Relaxed crystal structures

SrLaPSe (P4/mmm), relaxed in HSE06:
{"group": "P4/mmm", "cell": {"a": 4.323, "c": 6.198}, "sites": [["La", "1a", 0, 0, 0], ["P", "1c", 0.5, 0.5, 0], ["Sr", "1d", 0.5, 0.5, 0.5], ["Se", "1b", 0, 0, 0.5]]}

LaP (P63/mmc), relaxed in HSE06:
{"group": "P6_3/mmc", "cell": {"a": 4.213, "c": 7.406}, "sites": [["La", "2a", 0, 0, 0], ["P", "2c", "1/3", "2/3", 0.25]]}

La2PN (R-3m), relaxed in HSE06:
{"group": "R-3m", "cell": {"a": 3.978, "c": 19.845}, "sites": [["N", "3a", 0, 0, 0], ["P", "3b", 0, 0, 0.5], ["La", "6c", 0, 0, 0.2598]]}

La3P2N (Pnma), relaxed in HSE06:
{"group": "Pnma", "cell": {"a": 11.661, "b": 4.192, "c": 12.698}, "sites": [["La", "4c", 0.1283, 0.25, 0.0838], ["La", "4c", 0.4319, 0.25, 0.1348], ["La", "4c", 0.2651, 0.25, 0.8118], ["P", "4c", 0.1777, 0.25, 0.4913], ["P", "4c", 0.5031, 0.25, 0.694], ["N", "4c", 0.2526, 0.25, 0.2135]]}
